Relaxed surfaces of CaInHg2 (Fm-3m)

Miller indices refer to the conventional cell with roughly a = 7.3 Å. A slab's termination, or an adsorbate's site, needn't be the most stable one. Unless it was free, the lattice is the bulk crystal's, which may come from another functional.

A (110) slab (4 Ca, 8 Hg and 4 In atoms), relaxed in RPBE:
16
Lattice="5.3451 0 0 0 7.559 0 0 0 23.0376" pbc="T T F"
Hg 2.673 1.898 7.111
Hg 2.673 5.661 7.111
Ca 0 0 7.607
In 0 3.78 7.589
Ca 2.673 3.78 10.025
In 2.673 0 10.197
Hg 0 1.873 10.224
Hg 0 5.686 10.224
Hg 2.673 1.906 12.813
In 0 3.78 12.841
Hg 2.673 5.653 12.813
Ca 0 0 13.013
In 2.673 0 15.448
Ca 2.673 3.78 15.431
Hg 0 1.881 15.926
Hg 0 5.678 15.926

A (110) slab with O added as an adsorbate (8 Ca, 16 Hg, 8 In and 1 O atoms), relaxed in RPBE with the first 16 atoms held:
33
Lattice="5.3451 7.559 0 -5.3451 7.559 0 0 0 23.0376" pbc="T T F"
Hg -2.673 5.661 5.861
Hg 2.673 5.661 5.861
Hg -2.673 9.458 5.861
Hg 2.673 9.458 5.861
In 0 3.78 6.339
In 0 11.339 6.339
Ca 0 0 6.357
Ca 0 7.559 6.357
Ca -2.673 3.78 8.775
Ca 2.673 3.78 8.775
In -2.673 7.559 8.947
In 2.673 7.559 8.947
Hg 0 1.873 8.974
Hg 0 5.686 8.974
Hg 0 9.432 8.974
Hg 0 13.245 8.974
Hg -2.977 5.643 11.323
In 0.06 3.674 11.546
Hg 2.517 5.758 11.549
Hg -2.679 9.346 11.56
In -0.184 11.308 11.557
Ca 5.171 7.674 11.705
Hg 2.441 9.542 11.658
Ca -0.243 7.17 12.508
Ca 2.61 3.803 14.078
Ca -2.196 4.404 14.146
O -1.409 6.374 14.146
In 2.789 7.799 14.262
In -2.955 7.892 14.424
Hg -0.015 13.25 14.425
Hg 0.189 9.828 14.721
Hg -0.104 2.122 14.934
Hg 1.224 5.591 16.568

A (110) slab with O added as an adsorbate (8 Ca, 16 Hg, 8 In and 1 O atoms), relaxed in RPBE with the first 16 atoms held:
33
Lattice="5.3451 7.559 0 -5.3451 7.559 0 0 0 23.0376" pbc="T T F"
Hg -2.673 5.661 5.861
Hg 2.673 5.661 5.861
Hg -2.673 9.458 5.861
Hg 2.673 9.458 5.861
In 0 3.78 6.339
In 0 11.339 6.339
Ca 0 0 6.357
Ca 0 7.559 6.357
Ca -2.673 3.78 8.775
Ca 2.673 3.78 8.775
In -2.673 7.559 8.947
In 2.673 7.559 8.947
Hg 0 1.873 8.974
Hg 0 5.686 8.974
Hg 0 9.432 8.974
Hg 0 13.245 8.974
In 0.012 3.787 11.406
In 0.001 11.265 11.528
Hg -2.673 5.581 11.587
Hg 2.667 5.626 11.581
Ca 0.01 0.073 11.693
Ca -0.002 7.59 11.671
Hg -2.661 9.611 11.71
Hg 2.657 9.612 11.736
In -2.724 7.546 13.966
In 2.752 7.599 14.053
Hg -0.049 12.805 14.325
Ca 1.977 3.95 14.425
Ca -1.78 3.942 14.452
Hg -0.001 6.881 14.83
Hg 0.066 0.998 15.23
O 0.108 4.346 15.183
Hg 0.912 10 15.758

A (110) slab with O added as an adsorbate (8 Ca, 16 Hg, 8 In and 1 O atoms), relaxed in RPBE with the first 16 atoms held:
33
Lattice="5.3451 7.559 0 -5.3451 7.559 0 0 0 23.0376" pbc="T T F"
Hg -2.673 5.661 5.861
Hg 2.673 5.661 5.861
Hg -2.673 9.458 5.861
Hg 2.673 9.458 5.861
In 0 3.78 6.339
In 0 11.339 6.339
Ca 0 0 6.357
Ca 0 7.559 6.357
Ca -2.673 3.78 8.775
Ca 2.673 3.78 8.775
In -2.673 7.559 8.947
In 2.673 7.559 8.947
Hg 0 1.873 8.974
Hg 0 5.686 8.974
Hg 0 9.432 8.974
Hg 0 13.245 8.974
In -0.005 11.329 11.433
In -0.004 3.83 11.514
Hg -2.663 5.655 11.537
Hg 2.66 5.652 11.545
Hg -2.757 9.492 11.594
Hg 2.755 9.48 11.58
Ca -0.006 15.068 11.719
Ca -0.008 7.655 11.76
O 0.005 11.077 13.679
In -2.573 7.505 14.109
In 2.556 7.504 14.108
Ca 2.033 11.342 14.161
Ca -2.02 11.355 14.178
Hg -0.009 5.598 14.413
Hg 0.009 2.382 14.632
Hg -0.007 14.165 15.031
Hg -0.254 9.689 17.324

A (110) slab (8 Ca, 16 Hg and 8 In atoms), relaxed in RPBE with the first 16 atoms held:
32
Lattice="5.3451 7.559 0 -5.3451 7.559 0 0 0 23.0376" pbc="T T F"
Hg -2.673 5.661 5.861
Hg 2.673 5.661 5.861
Hg -2.673 9.458 5.861
Hg 2.673 9.458 5.861
In 0 3.78 6.339
In 0 11.339 6.339
Ca 0 0 6.357
Ca 0 7.559 6.357
Ca -2.673 3.78 8.775
Ca 2.673 3.78 8.775
In -2.673 7.559 8.947
In 2.673 7.559 8.947
Hg 0 1.873 8.974
Hg 0 5.686 8.974
Hg 0 9.432 8.974
Hg 0 13.245 8.974
Hg -2.661 5.669 11.533
Hg 2.684 5.67 11.532
Hg -2.66 9.45 11.533
Hg 2.684 9.45 11.534
In 0.012 3.78 11.552
In 0.012 11.339 11.552
Ca -5.333 7.56 11.745
Ca 0.012 7.56 11.746
Ca -2.655 3.781 14.108
Ca -2.655 11.34 14.107
In -2.656 7.561 14.166
In 2.69 7.56 14.166
Hg 0.017 1.883 14.618
Hg 0.017 5.68 14.618
Hg 0.018 9.442 14.621
Hg 0.018 13.238 14.617
